Relaxed surfaces of Hf2InN (P63/mmc)

Miller indices refer to the conventional cell with roughly a = 3.2 Å, c = 14.9 Å. A slab's termination, or an adsorbate's site, needn't be the most stable one. Unless it was free, the lattice is the bulk crystal's, which may come from another functional.

A (10-10) slab (16 Hf, 8 In and 8 N atoms), relaxed in r2SCAN:
32
Lattice="3.2322 0 0 0 14.7992 0 0 0 27.1298" pbc="T T F"
In 1.616 3.7 7.562
Hf 0 1.274 8.609
Hf 0 6.126 8.609
N 1.616 7.416 9.309
N 1.616 14.782 9.309
Hf 0 8.56 10.324
Hf 0 13.639 10.324
In 0 3.7 10.377
In 1.616 11.099 10.952
Hf 1.616 1.286 11.278
Hf 1.616 6.113 11.278
N 0 7.401 12.184
N 0 14.797 12.184
Hf 1.616 8.65 13.108
Hf 1.616 13.549 13.108
In 1.616 3.7 13.223
In 0 11.099 13.906
Hf 0 1.25 14.022
Hf 0 6.15 14.022
N 1.616 0.002 14.946
N 1.616 7.398 14.946
Hf 0 8.686 15.852
Hf 0 13.513 15.852
In 0 3.7 16.177
Hf 1.616 1.16 16.806
Hf 1.616 6.239 16.806
In 1.616 11.099 16.752
N 0 0.017 17.821
N 0 7.383 17.821
Hf 1.616 8.673 18.521
Hf 1.616 13.525 18.521
In 0 11.099 19.568

A (0001) slab (4 Hf, 2 In and 2 N atoms), relaxed in r2SCAN with the first 3 atoms held:
8
Lattice="3.2322 0 0 -1.6161 2.7992 0 0 0 27.3498" pbc="T T F"
In 1.616 0.933 12.45
Hf 0 1.866 14.9
N 0 0 16.15
Hf 1.616 0.933 7.527
N 0 0 8.779
Hf 0 1.866 9.997
Hf 1.616 0.933 17.41
In 0 1.866 19.92

A (10-11) slab (32 Hf, 16 In and 16 N atoms), relaxed in r2SCAN:
64
Lattice="3.2322 0 0 0 30.1232 0 0 0 26.0017" pbc="T T F"
In 1.616 3.318 7.765
N 0 7.392 7.783
In 0 18.482 7.81
Hf 0 0.777 8.35
Hf 1.616 15.935 8.381
Hf 1.616 8.288 8.615
Hf 0 23.303 8.728
N 0 14.55 8.828
N 1.616 29.515 8.822
Hf 0 5.714 8.952
Hf 1.616 20.81 9.137
Hf 1.616 13.248 9.614
Hf 0 28.225 9.619
In 0 10.662 9.791
In 1.616 25.632 9.867
N 1.616 6.722 10.154
N 0 21.814 10.322
In 0 2.95 10.493
In 1.616 18.065 10.569
Hf 1.616 0.38 10.963
Hf 0 15.487 10.998
Hf 0 7.771 11.378
Hf 1.616 22.854 11.434
N 1.616 14.03 11.647
N 0 29.053 11.636
Hf 1.616 5.162 11.794
Hf 0 20.259 11.897
Hf 0 12.615 12.319
Hf 1.616 27.666 12.348
In 1.616 10.031 12.619
In 0 25.096 12.71
N 0 6.195 12.942
N 1.616 21.327 13.06
In 1.616 2.426 13.292
In 0 17.491 13.383
Hf 1.616 14.907 13.683
Hf 0 29.98 13.654
Hf 1.616 7.263 14.104
Hf 0 22.36 14.208
N 0 13.492 14.354
N 1.616 28.592 14.366
Hf 0 4.668 14.568
Hf 1.616 19.751 14.624
Hf 1.616 12.035 15.004
Hf 0 27.142 15.039
In 0 9.457 15.432
In 1.616 24.573 15.509
N 1.616 5.708 15.68
N 0 20.8 15.848
In 0 1.89 16.134
In 1.616 16.86 16.211
Hf 0 14.274 16.387
Hf 1.616 29.42 16.383
Hf 0 6.713 16.865
Hf 1.616 21.808 17.049
N 1.616 12.972 17.174
N 0 28.13 17.18
Hf 1.616 4.219 17.273
Hf 0 19.234 17.387
Hf 0 11.587 17.621
Hf 1.616 26.745 17.652
In 1.616 9.04 18.191
N 1.616 20.13 18.219
In 0 24.204 18.237

A (20-21) slab (32 Hf, 16 In and 16 N atoms), relaxed in r2SCAN with the first 28 atoms held:
64
Lattice="3.2322 0 0 1.6161 29.7304 0 0 0 28.0065" pbc="T T F"
Hf 1.616 20.416 11.68
In 1.616 3.068 11.914
N 3.232 14.206 12.03
In 1.616 25.344 12.146
Hf 1.616 7.997 12.38
Hf 3.232 0.542 12.612
N 3.232 21.573 12.727
Hf 1.616 12.874 12.841
Hf 3.232 5.419 13.074
In 1.616 17.802 13.307
N 3.232 28.94 13.423
In 3.232 10.347 13.54
Hf 1.616 22.73 13.773
Hf 3.232 15.276 14.006
N 1.616 6.576 14.12
Hf 1.616 27.607 14.235
Hf 3.232 20.152 14.467
In 3.232 2.805 14.701
N 1.616 13.943 14.817
In 3.232 25.081 14.933
Hf 3.232 7.733 15.167
Hf 1.616 0.279 15.399
N 1.616 21.31 15.514
Hf 3.232 12.61 15.628
Hf 1.616 5.155 15.86
In 3.232 17.538 16.094
N 1.616 28.676 16.21
In 1.616 10.084 16.326
Hf 3.232 5.957 7.755
In 1.616 18.355 7.78
N 1.616 7.172 8.506
Hf 3.232 15.815 8.59
In 3.232 3.157 9.005
Hf 3.232 20.701 9.045
N 1.616 14.465 9.17
Hf 3.232 8.205 9.623
N 1.616 21.926 9.874
Hf 1.616 0.734 9.977
Hf 3.232 13.227 10.071
Hf 1.616 5.632 10.285
In 1.616 10.653 10.533
In 3.232 18.083 10.538
N 1.616 29.111 10.567
Hf 3.232 22.949 11.01
N 3.232 6.844 11.35
Hf 1.616 15.571 11.254
Hf 3.232 27.901 11.481
Hf 3.232 22.493 16.535
Hf 1.616 14.965 16.765
N 3.232 6.265 16.948
Hf 3.232 27.32 16.992
Hf 1.616 19.947 17.227
In 1.616 2.547 17.571
N 3.232 13.743 17.69
In 1.616 24.814 17.701
Hf 1.616 7.453 17.803
Hf 1.616 29.659 18.157
Hf 1.616 12.381 18.268
N 3.232 20.978 18.353
In 3.232 9.816 19.073
N 3.232 28.431 19.085
Hf 1.616 22.203 19.182
Hf 1.616 27.079 19.654
In 3.232 24.539 20.466

A (10-12) slab (16 Hf, 8 In and 8 N atoms), relaxed in r2SCAN with the first 12 atoms held:
32
Lattice="3.2322 0 0 0 15.8227 0 0 0 24.6059" pbc="T T F"
In 1.616 1.15 10.997
Hf 0 14.351 11.003
N 0 4.94 11.433
N 1.616 12.851 11.433
In 1.616 8.731 11.87
Hf 0 11.352 11.864
Hf 0 3.11 12.736
Hf 1.616 5.78 12.748
In 0 0.159 13.615
Hf 1.616 13.361 13.621
N 1.616 3.95 14.051
N 0 11.861 14.051
Hf 0 5.152 7.55
Hf 1.616 7.646 7.579
In 0 2.09 8.23
Hf 1.616 15.284 8.506
N 0 13.829 8.716
N 1.616 5.896 8.88
In 0 9.788 9.099
Hf 1.616 12.412 9.271
Hf 1.616 4.078 10.095
Hf 0 6.766 10.152
In 0 7.726 14.448
Hf 1.616 10.343 14.461
Hf 0 4.751 15.421
Hf 1.616 2.109 15.536
Hf 0 12.335 16.191
In 1.616 14.963 16.307
N 0 2.979 16.383
N 1.616 10.923 16.753
In 1.616 6.877 17.048
Hf 0 9.475 16.953

A (20-23) slab (32 Hf, 16 In and 16 N atoms), relaxed in r2SCAN with the first 25 atoms held:
64
Lattice="3.2322 0 0 1.6161 30.7666 0 0 0 25.996" pbc="T T F"
N 1.616 29.239 10.978
Hf 3.232 7.303 11.544
In 1.616 17.542 11.539
Hf 3.232 27.781 11.535
N 3.232 21.356 11.652
Hf 1.616 4.642 11.759
Hf 3.232 14.931 11.768
In 1.616 25.17 11.764
N 1.616 13.473 12.325
In 1.616 1.777 12.886
Hf 3.232 12.016 12.881
Hf 1.616 22.304 12.891
N 3.232 5.591 12.998
In 1.616 9.405 13.11
Hf 3.232 19.644 13.106
Hf 1.616 29.932 13.115
N 3.232 28.475 13.671
Hf 1.616 6.539 14.237
In 3.232 16.778 14.232
Hf 1.616 27.017 14.228
N 1.616 20.592 14.344
Hf 3.232 3.878 14.452
Hf 1.616 14.167 14.461
In 3.232 24.406 14.457
N 3.232 12.709 15.018
In 1.616 3.191 7.535
Hf 3.232 0.609 7.88
N 3.232 7.218 7.933
N 3.232 29.95 8.207
Hf 1.616 8.038 8.837
In 3.232 18.185 8.897
Hf 1.616 28.59 8.888
Hf 3.232 5.449 8.966
In 3.232 25.957 8.995
Hf 1.616 15.595 9.203
N 1.616 22.124 9.246
N 3.232 14.177 9.54
Hf 3.232 23.063 10.015
In 3.232 2.57 10.213
Hf 1.616 12.82 10.225
N 1.616 6.352 10.25
In 3.232 10.252 10.27
Hf 1.616 20.44 10.356
Hf 3.232 30.719 10.441
Hf 1.616 11.224 15.551
Hf 3.232 21.567 15.604
In 3.232 0.96 15.735
N 1.616 4.831 15.652
In 3.232 8.599 15.791
Hf 1.616 18.886 15.777
Hf 3.232 29.099 15.788
N 1.616 27.733 16.46
Hf 3.232 26.3 16.794
Hf 3.232 5.716 16.933
N 3.232 19.858 16.971
Hf 1.616 3.188 17.093
Hf 3.232 13.348 17.115
In 1.616 15.97 17.077
In 1.616 23.706 17.292
N 1.616 11.982 17.788
Hf 3.232 10.56 18.117
Hf 1.616 20.714 18.23
Hf 3.232 18.227 18.418
In 1.616 7.949 18.464
